Relaxed structures from a DFT study of TiF4 adsorbed on Si/Ti-terminated Ti5Si3(0001)

They can include metastable forms and reference structures, such as a clean host or a free molecule. Learned potentials proposed many of the starting structures, and made any amorphous part.

A slab (F4Si36Ti55, net moment 2.5 μB), relaxed in rev-vdW-DF2 with the first 48 atoms held:
95
Lattice="12.894 0 0 -6.447 11.1665 0 0 0 25" pbc="T T F"
Si 6.447 0.807 6
Si 2.525 1.458 6
Si 10.369 1.458 6
Ti 0 1.858 6
Ti 4.838 2.793 6
Ti 8.056 2.793 6
Si 0 4.529 6
Si 3.922 5.18 6
Si 8.972 5.18 6
Ti 6.447 5.58 6
Ti -1.609 6.515 6
Ti 1.609 6.515 6
Si 6.447 8.251 6
Si -2.525 8.902 6
Si 2.525 8.902 6
Ti 0 9.303 6
Ti -4.838 10.237 6
Ti 4.838 10.237 6
Ti 4.298 0 7.276
Ti 8.596 0 7.276
Ti -2.149 3.722 7.276
Ti 2.149 3.722 7.276
Ti -4.298 7.444 7.276
Ti 4.298 7.444 7.276
Ti 1.609 0.929 8.552
Ti 11.285 0.929 8.552
Ti 6.447 1.864 8.552
Si 3.922 2.264 8.552
Si 8.972 2.264 8.552
Si 0 2.915 8.552
Ti 4.838 4.651 8.552
Ti 8.056 4.651 8.552
Ti 0 5.586 8.552
Si -2.525 5.987 8.552
Si 2.525 5.987 8.552
Si 6.447 6.637 8.552
Ti -1.609 8.373 8.552
Ti 1.609 8.373 8.552
Ti 6.447 9.308 8.552
Si -3.922 9.709 8.552
Si 3.922 9.709 8.552
Si 0 10.36 8.552
Ti 4.298 0 9.829
Ti 8.596 0 9.829
Ti -2.149 3.722 9.829
Ti 2.149 3.722 9.829
Ti -4.298 7.444 9.829
Ti 4.298 7.444 9.829
Ti -1.579 6.532 11.043
Ti 1.578 6.532 11.043
Si 6.447 0.775 11.104
Si 2.546 1.477 11.072
Si 10.347 1.477 11.072
Ti 0 1.831 11.077
Ti 4.857 2.817 11.082
Ti 8.037 2.816 11.08
Si 0 4.494 11.096
Si 3.877 5.212 11.129
Si 9.016 5.211 11.129
Ti 6.447 5.551 11.079
Si 6.447 8.23 11.071
Si -2.561 8.92 11.146
Si 2.56 8.919 11.144
Ti 0 9.244 11.103
Ti -4.872 10.264 11.069
Ti 4.871 10.263 11.069
Ti 4.247 0.03 12.52
Ti 8.648 0.028 12.52
Ti 2.134 3.685 12.531
Ti 10.761 3.685 12.53
Ti 4.337 7.495 12.528
Ti 8.557 7.494 12.528
Ti 0 5.716 13.428
Ti 1.616 0.971 13.464
Ti 11.279 0.971 13.464
Ti 6.447 1.927 13.453
Ti 4.87 4.641 13.481
Ti 8.024 4.64 13.481
Si -2.588 5.954 13.519
Si 2.588 5.954 13.518
Ti 6.447 9.283 13.464
Si 0 10.357 13.515
Si 3.953 2.293 13.7
Si 8.941 2.292 13.698
Si 0 2.923 13.687
Si 6.447 6.608 13.694
Ti -1.717 8.383 13.675
Ti 1.717 8.383 13.675
Si -3.993 9.77 13.655
Si 3.994 9.771 13.657
F 0 7.362 14.681
F -1.778 8.668 15.752
F 1.778 8.668 15.752
Ti 0 9.367 15.772
F 0.001 10.799 16.826

A slab (F4Si36Ti55, net moment 2 μB), relaxed in rev-vdW-DF2 with the first 48 atoms held:
95
Lattice="12.894 0 0 -6.447 11.1665 0 0 0 25" pbc="T T F"
Si 6.447 0.807 6
Si 2.525 1.458 6
Si 10.369 1.458 6
Ti 0 1.858 6
Ti 4.838 2.793 6
Ti 8.056 2.793 6
Si 0 4.529 6
Si 3.922 5.18 6
Si 8.972 5.18 6
Ti 6.447 5.58 6
Ti -1.609 6.515 6
Ti 1.609 6.515 6
Si 6.447 8.251 6
Si -2.525 8.902 6
Si 2.525 8.902 6
Ti 0 9.303 6
Ti -4.838 10.237 6
Ti 4.838 10.237 6
Ti 4.298 0 7.276
Ti 8.596 0 7.276
Ti -2.149 3.722 7.276
Ti 2.149 3.722 7.276
Ti -4.298 7.444 7.276
Ti 4.298 7.444 7.276
Ti 1.609 0.929 8.552
Ti 11.285 0.929 8.552
Ti 6.447 1.864 8.552
Si 3.922 2.264 8.552
Si 8.972 2.264 8.552
Si 0 2.915 8.552
Ti 4.838 4.651 8.552
Ti 8.056 4.651 8.552
Ti 0 5.586 8.552
Si -2.525 5.987 8.552
Si 2.525 5.987 8.552
Si 6.447 6.637 8.552
Ti -1.609 8.373 8.552
Ti 1.609 8.373 8.552
Ti 6.447 9.308 8.552
Si -3.922 9.709 8.552
Si 3.922 9.709 8.552
Si 0 10.36 8.552
Ti 4.298 0 9.829
Ti 8.596 0 9.829
Ti -2.149 3.722 9.829
Ti 2.149 3.722 9.829
Ti -4.298 7.444 9.829
Ti 4.298 7.444 9.829
Ti 8.022 2.811 11.027
Ti 6.445 5.541 11.027
Si 6.448 0.768 11.139
Si 2.553 1.474 11.11
Si 10.321 1.487 11.128
Ti -0.007 1.825 11.084
Ti 4.858 2.805 11.068
Si 0.001 4.5 11.079
Si 3.888 5.201 11.14
Ti -1.582 6.531 11.084
Ti 1.571 6.534 11.062
Si 6.448 8.195 11.128
Si -2.55 8.918 11.079
Si 2.54 8.911 11.06
Ti -0.003 9.261 11.063
Ti -4.87 10.247 11.083
Ti 4.862 10.252 11.096
Si 8.997 5.194 11.157
Ti 2.119 3.725 12.538
Ti -2.106 3.756 12.535
Ti -4.247 7.463 12.535
Ti 4.246 7.491 12.52
Ti -2.16 11.14 12.537
Ti 2.163 11.097 12.52
Ti 1.607 0.927 13.479
Ti 11.281 0.929 13.492
Si 9 2.248 13.484
Ti 0.002 5.554 13.474
Si 6.447 6.67 13.485
Ti -1.635 8.391 13.473
Ti 1.617 8.377 13.454
Ti 6.446 9.306 13.492
Ti 6.444 1.898 13.584
Si 3.907 2.255 13.626
Ti 4.866 4.632 13.584
Si 2.481 6.008 13.627
Si -0.004 10.309 13.629
Si 0.001 2.867 13.706
Ti 8.022 4.631 13.668
Si -2.486 6.009 13.682
Si -3.963 9.733 13.704
Si 3.965 9.733 13.738
F 6.74 1.77 15.578
F 4.904 4.951 15.577
F 7.74 4.468 15.747
Ti 6.097 3.52 15.947
F 5.093 2.941 17.318

A slab (F4Si36Ti55, net moment 1.9 μB), relaxed in rev-vdW-DF2 with the first 48 atoms held:
95
Lattice="12.894 0 0 -6.447 11.1665 0 0 0 25" pbc="T T F"
Si 6.447 0.807 6
Si 2.525 1.458 6
Si 10.369 1.458 6
Ti 0 1.858 6
Ti 4.838 2.793 6
Ti 8.056 2.793 6
Si 0 4.529 6
Si 3.922 5.18 6
Si 8.972 5.18 6
Ti 6.447 5.58 6
Ti -1.609 6.515 6
Ti 1.609 6.515 6
Si 6.447 8.251 6
Si -2.525 8.902 6
Si 2.525 8.902 6
Ti 0 9.303 6
Ti -4.838 10.237 6
Ti 4.838 10.237 6
Ti 4.298 0 7.276
Ti 8.596 0 7.276
Ti -2.149 3.722 7.276
Ti 2.149 3.722 7.276
Ti -4.298 7.444 7.276
Ti 4.298 7.444 7.276
Ti 1.609 0.929 8.552
Ti 11.285 0.929 8.552
Ti 6.447 1.864 8.552
Si 3.922 2.264 8.552
Si 8.972 2.264 8.552
Si 0 2.915 8.552
Ti 4.838 4.651 8.552
Ti 8.056 4.651 8.552
Ti 0 5.586 8.552
Si -2.525 5.987 8.552
Si 2.525 5.987 8.552
Si 6.447 6.637 8.552
Ti -1.609 8.373 8.552
Ti 1.609 8.373 8.552
Ti 6.447 9.308 8.552
Si -3.922 9.709 8.552
Si 3.922 9.709 8.552
Si 0 10.36 8.552
Ti 4.298 0 9.829
Ti 8.596 0 9.829
Ti -2.149 3.722 9.829
Ti 2.149 3.722 9.829
Ti -4.298 7.444 9.829
Ti 4.298 7.444 9.829
Ti 4.889 2.813 11.042
Ti -0.009 9.248 11.043
Ti -4.882 10.273 11.042
Si 10.337 1.479 11.093
Ti -0.006 1.823 11.082
Ti 8.029 2.817 11.082
Si -0.002 4.491 11.092
Si 3.899 5.198 11.085
Si 9.006 5.197 11.094
Ti 6.451 5.563 11.07
Ti -1.575 6.528 11.081
Ti 1.591 6.521 11.069
Si 6.443 8.223 11.085
Si 2.551 8.913 11.084
Ti 4.851 10.25 11.069
Si 6.459 0.762 11.164
Si 2.558 1.491 11.164
Si -2.571 8.915 11.164
Ti 4.298 0 12.447
Ti 8.627 -0.001 12.528
Ti 2.132 3.748 12.528
Ti 4.299 7.445 12.531
Ti 8.58 7.418 12.529
Ti -2.148 3.721 12.551
Ti 4.881 4.66 13.442
Ti 1.593 8.331 13.44
Ti 6.419 9.347 13.44
Ti 11.286 0.914 13.47
Si 3.973 2.317 13.489
Ti 8.047 4.66 13.472
Ti 0.013 5.591 13.469
Si -3.992 9.726 13.489
Si 0.02 10.29 13.49
Ti 1.723 0.964 13.748
Ti 6.422 1.747 13.748
Si 8.93 2.281 13.665
Si 0.006 2.87 13.666
Si -2.489 6.014 13.664
Si 2.518 5.995 13.669
Si 6.444 6.624 13.671
Ti -1.698 8.454 13.747
Si 3.934 9.711 13.671
Ti 4.298 -0.001 15.364
F 2.479 0.826 15.578
F 5.922 1.164 15.578
F -1.957 9.177 15.577
F -2.148 11.165 17.163

A slab (F4Si36Ti55, net moment 1.2 μB), relaxed in rev-vdW-DF2 with the first 48 atoms held:
95
Lattice="12.894 0 0 -6.447 11.1665 0 0 0 25" pbc="T T F"
Si 6.447 0.807 6
Si 2.525 1.458 6
Si 10.369 1.458 6
Ti 0 1.858 6
Ti 4.838 2.793 6
Ti 8.056 2.793 6
Si 0 4.529 6
Si 3.922 5.18 6
Si 8.972 5.18 6
Ti 6.447 5.58 6
Ti -1.609 6.515 6
Ti 1.609 6.515 6
Si 6.447 8.251 6
Si -2.525 8.902 6
Si 2.525 8.902 6
Ti 0 9.303 6
Ti -4.838 10.237 6
Ti 4.838 10.237 6
Ti 4.298 0 7.276
Ti 8.596 0 7.276
Ti -2.149 3.722 7.276
Ti 2.149 3.722 7.276
Ti -4.298 7.444 7.276
Ti 4.298 7.444 7.276
Ti 1.609 0.929 8.552
Ti 11.285 0.929 8.552
Ti 6.447 1.864 8.552
Si 3.922 2.264 8.552
Si 8.972 2.264 8.552
Si 0 2.915 8.552
Ti 4.838 4.651 8.552
Ti 8.056 4.651 8.552
Ti 0 5.586 8.552
Si -2.525 5.987 8.552
Si 2.525 5.987 8.552
Si 6.447 6.637 8.552
Ti -1.609 8.373 8.552
Ti 1.609 8.373 8.552
Ti 6.447 9.308 8.552
Si -3.922 9.709 8.552
Si 3.922 9.709 8.552
Si 0 10.36 8.552
Ti 4.298 0 9.829
Ti 8.596 0 9.829
Ti -2.149 3.722 9.829
Ti 2.149 3.722 9.829
Ti -4.298 7.444 9.829
Ti 4.298 7.444 9.829
Ti 7.962 2.847 10.959
Si 6.431 0.769 11.142
Si 2.551 1.47 11.093
Ti -0.004 1.821 11.091
Ti 4.843 2.808 11.066
Si 0.011 4.496 11.077
Si 3.887 5.2 11.098
Si 8.996 5.212 11.143
Ti 6.437 5.568 11.067
Ti -1.573 6.532 11.07
Ti 1.583 6.53 11.068
Si 6.449 8.222 11.093
Si -2.551 8.917 11.085
Si 2.558 8.908 11.077
Ti 0.003 9.263 11.07
Ti -4.858 10.249 11.066
Ti 4.868 10.26 11.091
Si 10.314 1.489 11.21
Ti 2.14 3.703 12.543
Ti -2.089 3.786 12.508
Ti -4.29 7.458 12.537
Ti 4.31 7.461 12.543
Ti 2.123 11.082 12.507
Ti -2.158 11.152 12.537
Si 8.897 2.307 13.207
Ti 4.87 4.633 13.442
Ti 1.577 0.909 13.458
Ti 0.012 5.569 13.466
Ti -1.646 8.394 13.473
Ti 1.63 8.371 13.466
Ti 6.447 9.345 13.458
Si 3.952 2.269 13.647
Si -2.469 6.036 13.647
Si 2.514 5.992 13.643
Si 6.457 6.61 13.648
Si -0.016 10.285 13.647
Ti 6.462 1.796 13.698
Si -0.005 2.866 13.683
Ti 8.12 4.671 13.698
Si -3.96 9.73 13.675
Si 3.961 9.736 13.682
Ti 11.085 1.044 13.828
F 10.45 1.407 15.706
F 6.95 1.687 15.653
Ti 8.747 2.395 15.703
F 8.458 4.305 15.652
F 8.75 2.397 17.511

A slab (F4Si36Ti55, net moment 1.6 μB), relaxed in rev-vdW-DF2 with the first 48 atoms held:
95
Lattice="12.894 0 0 -6.447 11.1665 0 0 0 25" pbc="T T F"
Si 6.447 0.807 6
Si 2.525 1.458 6
Si 10.369 1.458 6
Ti 0 1.858 6
Ti 4.838 2.793 6
Ti 8.056 2.793 6
Si 0 4.529 6
Si 3.922 5.18 6
Si 8.972 5.18 6
Ti 6.447 5.58 6
Ti -1.609 6.515 6
Ti 1.609 6.515 6
Si 6.447 8.251 6
Si -2.525 8.902 6
Si 2.525 8.902 6
Ti 0 9.303 6
Ti -4.838 10.237 6
Ti 4.838 10.237 6
Ti 4.298 0 7.276
Ti 8.596 0 7.276
Ti -2.149 3.722 7.276
Ti 2.149 3.722 7.276
Ti -4.298 7.444 7.276
Ti 4.298 7.444 7.276
Ti 1.609 0.929 8.552
Ti 11.285 0.929 8.552
Ti 6.447 1.864 8.552
Si 3.922 2.264 8.552
Si 8.972 2.264 8.552
Si 0 2.915 8.552
Ti 4.838 4.651 8.552
Ti 8.056 4.651 8.552
Ti 0 5.586 8.552
Si -2.525 5.987 8.552
Si 2.525 5.987 8.552
Si 6.447 6.637 8.552
Ti -1.609 8.373 8.552
Ti 1.609 8.373 8.552
Ti 6.447 9.308 8.552
Si -3.922 9.709 8.552
Si 3.922 9.709 8.552
Si 0 10.36 8.552
Ti 4.298 0 9.829
Ti 8.596 0 9.829
Ti -2.149 3.722 9.829
Ti 2.149 3.722 9.829
Ti -4.298 7.444 9.829
Ti 4.298 7.444 9.829
Ti 0 1.75 10.96
Si 6.447 0.778 11.084
Si 2.564 1.462 11.141
Si 10.328 1.463 11.143
Ti 4.87 2.816 11.071
Ti 8.023 2.816 11.07
Si 3.899 5.206 11.077
Si 8.994 5.206 11.077
Ti 6.447 5.55 11.069
Ti -1.575 6.53 11.091
Ti 1.575 6.531 11.09
Si 6.447 8.211 11.097
Si -2.549 8.919 11.093
Si 2.549 8.919 11.093
Ti 0 9.28 11.067
Ti -4.853 10.235 11.066
Ti 4.853 10.236 11.067
Si 0 4.466 11.211
Ti 4.316 0.002 12.537
Ti 8.578 0 12.538
Ti 2.235 3.74 12.508
Ti 10.659 3.743 12.508
Ti -4.278 7.444 12.544
Ti 4.278 7.447 12.543
Si -0.001 2.828 13.207
Ti 6.447 9.344 13.442
Ti 6.447 1.823 13.47
Ti 4.827 4.67 13.467
Ti 8.066 4.67 13.466
Ti -1.578 8.356 13.459
Ti 1.577 8.355 13.459
Si 8.9 2.288 13.647
Si 6.447 6.623 13.645
Si -3.94 9.731 13.644
Si 3.941 9.732 13.647
Ti 1.66 0.975 13.698
Ti 11.232 0.976 13.699
Si 3.994 2.288 13.651
Si -2.479 6.008 13.683
Si 2.48 6.007 13.681
Si 0 10.316 13.677
Ti 0 5.354 13.829
F 1.507 1.445 15.653
F 11.384 1.448 15.655
Ti -0.001 2.653 15.704
F 0 4.622 15.707
F 0.001 2.656 17.512
